Relaxed structures: P63/mmc Co(0001) on I-42d SiO2(101)

8 cells of Co(0001) on 2 of SiO2(101), with [11-20] along [010]; the film is strained by +2.8% and −0.9% in the plane and −1.0% along its normal. The learned potential PET-MAD placed the film on the substrate, for up to three pairs of terminations. DFT then relaxed up to 6 Å on each side of the interface, with the rest of the substrate held and the rest of the film rigid, and the same atoms of each slab alone.

The interface (Co48O40Si20), relaxed in r2SCAN+rVV10:
108
Lattice="4.8856 0 0 0 8.7825 0 0 0 44.8" pbc="T T F"
O 2.975 2.514 6.901
Si 2.403 2.222 8.293
O 1.163 1.141 8.47
O 3.547 5.538 8.502
Si 4.617 6.591 8.955
O 4.251 8.094 8.991
O 1.742 3.575 9.078
O 1.177 6.148 9.328
Si 4.835 0.843 9.449
O 3.536 1.757 9.439
Si 2.328 4.968 9.468
O 2.955 5.136 10.947
O 0.502 0.658 10.96
Si 0 0.629 12.494
Si 2.443 5.02 12.494
O 1.221 3.969 12.564
O 3.664 8.36 12.564
O 4.359 2.066 13.002
O 1.916 6.458 13.002
O 1.221 0.164 13.44
O 3.664 4.555 13.44
Si 0 3.504 13.509
Si 2.443 7.895 13.509
O 0.527 3.425 15.032
O 2.97 7.816 15.032
O 3.664 2.295 16.624
Si 0 3.347 16.554
O 1.221 6.687 16.624
Si 2.443 7.738 16.554
O 1.916 0.393 17.062
O 4.359 4.784 17.062
O 1.221 2.882 17.5
O 3.664 7.273 17.5
Si 2.443 1.831 17.569
Si 0 6.222 17.569
O 2.97 1.752 19.092
O 0.527 6.143 19.092
Si 2.443 1.673 20.614
Si 0 6.065 20.614
O 1.221 0.622 20.683
O 3.664 5.013 20.683
O 1.916 3.111 21.122
O 4.359 7.502 21.122
O 1.219 5.605 21.548
Si 4.883 0.148 21.632
O 3.671 1.212 21.552
Si 2.439 4.559 21.613
O 2.994 4.576 23.124
O 0.467 8.752 23.161
O 0.899 3.753 24.369
Si 2.244 4.641 24.553
Si 4.746 0.12 24.652
O 4.213 1.645 24.764
O 1.782 6.104 25.011
O 3.524 7.918 24.973
Si 4.69 3.067 25.334
O 3.356 3.994 25.579
O 1.084 8.591 25.677
Si 2.26 7.413 25.906
O 0.575 2.837 26.741
Co 1.931 2.034 28.035
Co 2.026 6.467 28.035
Co 0.743 8.577 28.014
Co 4.315 1.985 28.129
Co 0.74 4.289 28.089
Co 3.169 4.279 28.078
Co 4.427 6.416 28.101
Co 3.192 8.621 28.117
Co 0.721 1.226 29.971
Co 3.144 1.249 30.042
Co 1.954 3.439 29.98
Co 4.378 3.459 30.004
Co 3.166 5.644 30.006
Co 0.735 5.656 30.008
Co 1.93 7.842 30.003
Co 4.399 7.853 30.004
Co 4.379 2.05 32.027
Co 1.928 2.058 32.036
Co 3.153 4.245 32.042
Co 0.711 4.252 32.031
Co 1.937 6.446 32.042
Co 4.376 6.443 32.039
Co 0.714 8.645 32.046
Co 3.156 8.636 32.041
Co 0.712 1.283 33.995
Co 3.155 1.283 33.995
Co 1.934 3.479 33.995
Co 4.377 3.479 33.995
Co 0.712 5.675 33.995
Co 3.155 5.675 33.995
Co 1.934 7.87 33.995
Co 4.377 7.87 33.995
Co 1.934 2.015 35.976
Co 4.377 2.015 35.976
Co 0.712 4.211 35.976
Co 3.155 4.211 35.976
Co 1.934 6.407 35.976
Co 4.377 6.407 35.976
Co 0.712 8.602 35.976
Co 3.155 8.602 35.976
Co 0.712 1.283 37.957
Co 3.155 1.283 37.957
Co 1.934 3.479 37.957
Co 4.377 3.479 37.957
Co 0.712 5.675 37.957
Co 3.155 5.675 37.957
Co 1.934 7.87 37.957
Co 4.377 7.87 37.957

The strained slab of P63/mmc Co(0001) alone (Co48), relaxed in r2SCAN+rVV10:
48
Lattice="4.8856 0 0 0 8.7825 0 0 0 23.04" pbc="T T F"
Co 1.926 2.034 6.584
Co 4.369 2.034 6.584
Co 0.705 4.23 6.584
Co 3.148 4.23 6.584
Co 1.926 6.425 6.584
Co 4.369 6.425 6.584
Co 0.705 8.621 6.584
Co 3.148 8.621 6.584
Co 0.705 1.255 8.496
Co 3.148 1.255 8.496
Co 1.926 3.45 8.496
Co 4.369 3.45 8.496
Co 0.705 5.646 8.496
Co 3.148 5.646 8.496
Co 1.926 7.842 8.496
Co 4.369 7.842 8.496
Co 1.926 2.05 10.549
Co 4.369 2.05 10.549
Co 0.705 4.246 10.549
Co 3.148 4.246 10.549
Co 1.926 6.442 10.549
Co 4.369 6.442 10.549
Co 0.705 8.637 10.549
Co 3.148 8.637 10.549
Co 0.705 1.286 12.511
Co 3.148 1.286 12.511
Co 1.926 3.482 12.511
Co 4.369 3.482 12.511
Co 0.705 5.677 12.511
Co 3.148 5.677 12.511
Co 1.926 7.873 12.511
Co 4.369 7.873 12.511
Co 1.926 2.018 14.491
Co 4.369 2.018 14.491
Co 0.705 4.213 14.491
Co 3.148 4.213 14.491
Co 1.926 6.409 14.491
Co 4.369 6.409 14.491
Co 0.705 8.605 14.491
Co 3.148 8.605 14.491
Co 0.705 1.286 16.473
Co 3.148 1.286 16.473
Co 1.926 3.482 16.473
Co 4.369 3.482 16.473
Co 0.705 5.677 16.473
Co 3.148 5.677 16.473
Co 1.926 7.873 16.473
Co 4.369 7.873 16.473

The interface (Co48O40Si20), relaxed in r2SCAN+rVV10:
108
Lattice="4.8856 0 0 0 8.7825 0 0 0 46.08" pbc="T T F"
O 3.47 1.858 6.89
O 1.534 0.347 8.203
Si 2.911 1.29 8.185
O 3.865 0.23 9.081
Si 0.498 8.667 9.273
O 2.578 2.36 9.446
O 0.556 7.126 9.786
O 0.921 0.889 10.881
Si 2.224 2.092 10.953
O 3.499 5.453 10.962
Si 4.723 6.504 11.116
O 1.781 3.452 11.685
O 3.388 1.499 11.904
O 4.134 7.805 11.897
Si 2.342 4.955 12.004
O 1.038 5.882 11.975
Si 4.638 0.527 12.088
O 0.527 0.708 13.484
O 2.97 5.099 13.484
Si 0 0.629 15.006
Si 2.443 5.02 15.006
O 1.221 3.969 15.076
O 3.664 8.36 15.076
O 4.359 2.066 15.514
O 1.916 6.458 15.514
O 1.221 0.164 15.952
Si 0 3.504 16.021
O 3.664 4.555 15.952
Si 2.443 7.895 16.021
O 0.527 3.425 17.544
O 2.97 7.816 17.544
O 3.664 2.295 19.136
Si 0 3.347 19.066
O 1.221 6.687 19.136
Si 2.443 7.738 19.066
O 1.916 0.393 19.574
O 4.359 4.784 19.574
O 1.221 2.882 20.012
O 3.664 7.273 20.012
Si 2.443 1.831 20.081
Si 0 6.222 20.081
O 2.97 1.752 21.604
O 0.527 6.143 21.604
O 0.871 1.007 23.038
Si 2.398 1.552 23.095
Si 0.597 5.923 23.204
O 4.515 4.711 23.642
O 2.087 5.544 23.68
O 3.283 0.403 23.794
O 2.546 2.95 23.86
O 0.193 7.314 23.896
Si 4.845 0.106 24.044
Si 3.066 4.415 24.297
O 0.337 0.528 25.54
O 3.196 4.464 25.91
O 1.33 2.828 26.459
Si 0.382 1.564 26.752
O 3.762 2.112 27.091
Si 2.71 3.462 27.13
O 1.012 0.706 27.997
Co 3.65 2.088 29.328
Co 2.447 4.246 29.261
Co 1.197 6.381 29.346
Co 3.629 6.422 29.334
Co 2.405 8.607 29.258
Co 4.777 8.563 29.337
Co 1.209 2.107 29.422
Co 4.877 4.263 29.367
Co 3.621 0.632 31.217
Co 2.424 7.218 31.228
Co 1.186 0.603 31.282
Co 2.447 2.833 31.276
Co 4.858 2.811 31.286
Co 1.222 5 31.26
Co 3.65 5.013 31.257
Co 4.872 7.189 31.265
Co 1.224 2.002 33.303
Co 3.662 1.995 33.307
Co 2.439 4.205 33.312
Co 4.881 4.208 33.308
Co 1.216 6.405 33.293
Co 3.657 6.399 33.31
Co 2.441 8.587 33.299
Co 4.876 8.592 33.293
Co 1.216 0.576 35.261
Co 3.659 0.576 35.261
Co 2.438 2.771 35.261
Co 4.881 2.771 35.261
Co 1.216 4.967 35.261
Co 3.659 4.967 35.261
Co 2.438 7.163 35.261
Co 4.881 7.163 35.261
Co 1.216 2.039 37.242
Co 3.659 2.039 37.242
Co 2.438 4.235 37.242
Co 4.881 4.235 37.242
Co 1.216 6.431 37.242
Co 3.659 6.431 37.242
Co 2.438 8.626 37.242
Co 4.881 8.626 37.242
Co 1.216 0.576 39.223
Co 3.659 0.576 39.223
Co 2.438 2.771 39.223
Co 4.881 2.771 39.223
Co 1.216 4.967 39.223
Co 3.659 4.967 39.223
Co 2.438 7.163 39.223
Co 4.881 7.163 39.223
